Relaxed structures: I4/mcm CoSn2(101) on P-3m1 MgAl2C2(10-11)

4 cells of CoSn2(101) on 5 of MgAl2C2(10-11), with [13-1] along [4-51-3]; the film is strained by +3.6% and +0.5% in the plane and −1.2% along its normal. The learned potential PET-MAD placed the film on the substrate, for up to three pairs of terminations. DFT then relaxed up to 6 Å on each side of the interface, with the rest of the substrate held and the rest of the film rigid, and the same atoms of each slab alone.

The interface (70 Al, 70 C, 24 Co, 35 Mg and 48 Sn atoms), relaxed in r2SCAN+rVV10:
247
Lattice="-8.4155 -6.4559 0 8.4155 -6.4559 0 0 0 43.2" pbc="T T F"
Al -0.003 -10.642 6.79
Al -5.052 -4.186 6.79
Al -1.686 -4.186 6.79
Al 1.68 -4.186 6.79
Al 5.046 -4.186 6.79
C -1.684 -9.737 7.23
C 1.682 -9.737 7.23
C -3.368 -3.281 7.23
C -0.001 -3.281 7.23
C 3.365 -3.281 7.23
Mg -3.364 -7.785 7.366
Mg 0.002 -7.785 7.366
Mg 3.369 -7.785 7.366
Mg -1.681 -1.329 7.366
Mg 1.685 -1.329 7.366
C -0.001 -12.511 7.604
C -5.051 -6.055 7.604
C -1.685 -6.055 7.604
C 1.682 -6.055 7.604
C 5.048 -6.055 7.604
Al -6.735 -5.281 8.313
Al -3.369 -5.281 8.313
Al -0.002 -5.281 8.313
Al 3.364 -5.281 8.313
Al 6.73 -5.281 8.313
Al -1.683 -9.259 9.19
Al 1.683 -9.259 9.19
Al -3.366 -2.803 9.19
Al 0 -2.803 9.19
Al 3.366 -2.803 9.19
C -3.366 -8.408 9.869
C 0 -8.408 9.869
C 3.367 -8.408 9.869
C -1.683 -1.952 9.869
C 1.683 -1.952 9.869
Mg -5.051 -6.582 10.075
Mg -1.684 -6.582 10.075
Mg 1.682 -6.582 10.075
Mg 5.048 -6.582 10.075
Mg -0.001 -0.126 10.075
C -1.683 -11.222 10.247
C 1.683 -11.222 10.247
C -3.366 -4.766 10.247
C 0 -4.766 10.247
C 3.366 -4.766 10.247
Al 0 -10.354 10.87
Al -5.05 -3.898 10.87
Al -1.684 -3.898 10.87
Al 1.683 -3.898 10.87
Al 5.049 -3.898 10.87
Al -3.366 -7.944 11.827
Al 0 -7.944 11.827
Al 3.366 -7.944 11.827
Al -1.683 -1.488 11.827
Al 1.683 -1.488 11.827
C -5.049 -7.09 12.484
C -1.683 -7.09 12.484
C 1.683 -7.09 12.484
C 5.049 -7.091 12.484
C 0 -0.635 12.484
Mg -6.732 -5.266 12.65
Mg -3.366 -5.266 12.65
Mg 0 -5.266 12.65
Mg 3.366 -5.266 12.65
Mg 6.732 -5.266 12.65
C -3.366 -9.896 12.815
C 0 -9.896 12.815
C 3.366 -9.896 12.815
C -1.683 -3.441 12.815
C 1.683 -3.441 12.815
Al -1.683 -9.043 13.472
Al 1.683 -9.043 13.472
Al -3.366 -2.587 13.472
Al 0 -2.587 13.472
Al 3.366 -2.587 13.472
Al -5.049 -6.627 14.428
Al -1.683 -6.627 14.428
Al 1.683 -6.627 14.428
Al 5.049 -6.627 14.428
Al 0 -0.171 14.428
C -6.732 -5.774 15.085
C -3.366 -5.774 15.085
C 0 -5.774 15.085
C 3.366 -5.774 15.085
C 6.732 -5.774 15.085
Mg 0 -10.405 15.251
Mg -5.049 -3.949 15.251
Mg -1.683 -3.949 15.251
Mg 1.683 -3.949 15.251
Mg 5.049 -3.949 15.251
C -5.049 -8.58 15.416
C -1.683 -8.58 15.416
C 1.683 -8.58 15.416
C 5.049 -8.58 15.416
C 0 -2.124 15.416
Al -6.732 -7.727 16.073
Al -3.366 -7.727 16.073
Al 0 -7.727 16.073
Al 3.366 -7.727 16.073
Al 6.732 -7.727 16.073
Al -6.732 -5.311 17.029
Al -3.366 -5.311 17.029
Al 0 -5.311 17.029
Al 3.366 -5.311 17.029
Al 6.732 -5.311 17.029
C 0 -10.914 17.686
C -5.049 -4.458 17.686
C -1.683 -4.458 17.686
C 1.683 -4.458 17.686
C 5.049 -4.458 17.686
Mg -1.683 -9.089 17.852
Mg 1.683 -9.089 17.852
Mg -3.366 -2.633 17.852
Mg 0 -2.633 17.852
Mg 3.366 -2.633 17.852
C -6.732 -7.264 18.017
C -3.366 -7.264 18.017
C 0 -7.264 18.017
C 3.366 -7.264 18.017
C 6.732 -7.264 18.017
Al -0.003 -12.869 18.674
Al -5.041 -6.411 18.672
Al -1.688 -6.415 18.674
Al 1.681 -6.413 18.672
Al 5.051 -6.405 18.67
Al 0.011 -10.466 19.649
Al -5.036 -4 19.646
Al -1.695 -3.996 19.642
Al 1.667 -3.991 19.629
Al 5.073 -3.988 19.638
C -1.661 -9.621 20.325
C 1.697 -9.597 20.307
C -3.366 -3.129 20.343
C -0.009 -3.11 20.281
C 3.353 -3.131 20.268
Mg 3.373 -7.78 20.449
Mg -1.704 -1.324 20.439
Mg 1.678 -1.319 20.398
Mg -3.376 -7.769 20.494
Mg -0.004 -7.801 20.454
C 0.017 -12.425 20.63
C -5.034 -5.956 20.614
C -1.693 -5.954 20.605
C 1.681 -5.945 20.611
C 5.065 -5.949 20.613
Al 3.387 -5.074 21.227
Al -1.666 -11.582 21.322
Al 1.714 -11.573 21.276
Al -3.36 -5.117 21.314
Al -0.028 -5.117 21.267
Al 3.349 -2.689 22.242
Al 1.705 -9.18 22.285
Al -1.718 -9.135 22.273
Al -3.409 -2.666 22.326
Al -0.006 -2.674 22.252
C -3.39 -8.282 22.891
C -0.005 -8.325 22.907
Mg 1.816 -6.425 22.919
C 3.35 -8.252 22.956
C -1.703 -1.844 23.027
C 1.66 -1.846 23.041
Mg -8.217 -6.551 23.066
Mg 5.033 -6.444 23.122
C 1.678 -11.107 23.201
Mg -5.047 -6.657 23.177
Mg -1.739 -6.557 23.21
C -0.016 -4.609 23.152
C 3.342 -4.611 23.153
C -1.741 -11.088 23.265
C -3.356 -4.626 23.252
Al -1.653 -3.758 23.833
Al 1.647 -3.768 23.829
Al -0.002 -10.342 23.921
Al -3.428 -10.136 23.891
Al 3.341 -10.347 24.041
Sn 0.408 -7.815 25.067
Co -1.728 -11.224 25.323
Sn 3.265 -7.89 25.357
Sn 7.185 -7.358 25.427
Co 1.343 -1.86 25.38
Sn -3.145 -5.355 25.865
Sn -6.46 -5.731 26.108
Sn 3.305 -3.428 26.104
Sn -0.101 -3.934 26.258
Sn -2.139 -8.761 26.354
Co -1.007 -6.421 26.432
Co -4.873 -3.747 26.419
Sn -0.516 -11.027 27.583
Sn -2.98 -2.597 27.621
Sn 1.276 -6.186 27.783
Sn -4.871 -7.683 27.904
Co 6.315 -6.646 27.97
Co 1.701 -3.441 28.145
Sn 2.079 -9.415 28.267
Co -0.357 -8.319 28.282
Co -4.494 -5.205 28.298
Sn 0.179 -1.365 28.29
Sn 4.387 -4.837 28.409
Sn -2.023 -6.239 28.672
Sn -2.388 -9.098 29.767
Sn 3.882 -7.437 29.789
Sn -6.551 -5.706 29.798
Sn -0.29 -4.085 29.792
Co 0.182 -10.104 30.076
Co 2.281 -5.251 30.11
Co -1.999 -1.972 30.086
Co -3.997 -6.915 30.246
Sn 6.939 -5.796 30.385
Sn -3.59 -4.129 30.449
Sn 0.608 -7.415 30.522
Sn 2.7 -2.609 30.47
Sn 2.287 -9.65 31.843
Sn -1.92 -6.422 31.843
Sn 4.391 -4.808 31.843
Sn 0.184 -1.58 31.843
Co 0.604 -11.787 32.144
Co -3.603 -8.559 32.144
Co 2.708 -6.945 32.144
Co -1.5 -3.717 32.144
Sn -1.06 -9.656 32.542
Sn 5.252 -8.043 32.542
Sn -5.268 -6.428 32.542
Sn 1.044 -4.814 32.542
Sn 0.664 -7.57 33.797
Sn 6.976 -5.956 33.797
Sn -3.543 -4.342 33.797
Sn 2.768 -2.728 33.797
Co -3.159 -10.262 34.121
Co 3.152 -8.648 34.121
Co -7.367 -7.034 34.121
Co -1.056 -5.42 34.121
Sn 1.423 -10.904 34.588
Sn -2.784 -7.676 34.588
Sn 3.527 -6.062 34.588
Sn -0.68 -2.834 34.588
Co -0.543 -7.178 35.963
Co 5.768 -5.564 35.963
Co -4.751 -3.95 35.963
Co 1.56 -2.336 35.963
Sn -1.227 -9.819 36.053
Sn 5.085 -8.205 36.053
Sn -5.435 -6.591 36.053
Sn 0.877 -4.977 36.053
Sn 1.701 -8.589 36.515
Sn -2.507 -5.362 36.515
Sn 3.805 -3.748 36.515
Sn -0.403 -0.519 36.515

The strained slab of I4/mcm CoSn2(101) alone (24 Co and 48 Sn atoms), relaxed in r2SCAN+rVV10:
72
Lattice="-8.4155 -6.4559 0 8.4155 -6.4559 0 0 0 24" pbc="T T F"
Sn 1.104 -8.422 6.612
Sn 7.416 -6.808 6.612
Sn -3.103 -5.194 6.612
Sn 3.208 -3.58 6.612
Co 3.402 -9.793 7.144
Sn -2.241 -8.755 7.076
Sn 4.071 -7.142 7.077
Co -0.805 -6.565 7.144
Sn -6.449 -5.528 7.076
Co 5.507 -4.951 7.144
Sn -0.137 -3.913 7.076
Co 1.298 -1.723 7.144
Sn -0.681 -10.928 8.508
Sn -4.889 -7.7 8.508
Sn 1.423 -6.086 8.508
Sn -2.785 -2.858 8.508
Co -0.295 -8.347 9.017
Co 6.017 -6.734 9.017
Co -4.501 -5.119 9.017
Co 1.81 -3.505 9.017
Sn 2.198 -9.434 9.316
Sn -2.009 -6.206 9.316
Sn 4.302 -4.592 9.316
Sn 0.094 -1.363 9.316
Sn -2.375 -8.974 10.61
Sn 3.936 -7.36 10.61
Sn -6.583 -5.746 10.61
Sn -0.271 -4.132 10.61
Co 0.161 -10.066 10.976
Co -4.048 -6.838 10.976
Co 2.264 -5.223 10.976
Co -1.943 -1.995 10.976
Sn 0.611 -7.363 11.28
Sn 6.923 -5.749 11.28
Sn -3.597 -4.135 11.28
Sn 2.715 -2.521 11.28
Sn 2.273 -9.619 12.678
Sn -1.935 -6.391 12.678
Sn 4.377 -4.777 12.678
Sn 0.169 -1.549 12.678
Co 0.59 -11.756 12.98
Co -3.618 -8.528 12.98
Co 2.694 -6.914 12.98
Co -1.514 -3.686 12.98
Sn -1.074 -9.625 13.377
Sn 5.237 -8.011 13.377
Sn -5.282 -6.397 13.377
Sn 1.03 -4.783 13.377
Sn 0.65 -7.539 14.632
Sn 6.962 -5.925 14.632
Sn -3.557 -4.311 14.632
Sn 2.754 -2.697 14.632
Co -3.174 -10.231 14.957
Co 3.138 -8.617 14.957
Co -7.381 -7.003 14.957
Co -1.07 -5.389 14.957
Sn 1.409 -10.873 15.423
Sn -2.799 -7.645 15.423
Sn 3.513 -6.031 15.423
Sn -0.695 -2.803 15.423
Co -0.558 -7.146 16.799
Co 5.754 -5.532 16.799
Co -4.766 -3.918 16.799
Co 1.546 -2.304 16.799
Sn -1.241 -9.788 16.889
Sn 5.071 -8.174 16.889
Sn -5.449 -6.56 16.889
Sn 0.863 -4.946 16.889
Sn 1.687 -8.558 17.35
Sn -2.521 -5.33 17.35
Sn 3.79 -3.716 17.35
Sn -0.417 -0.488 17.35
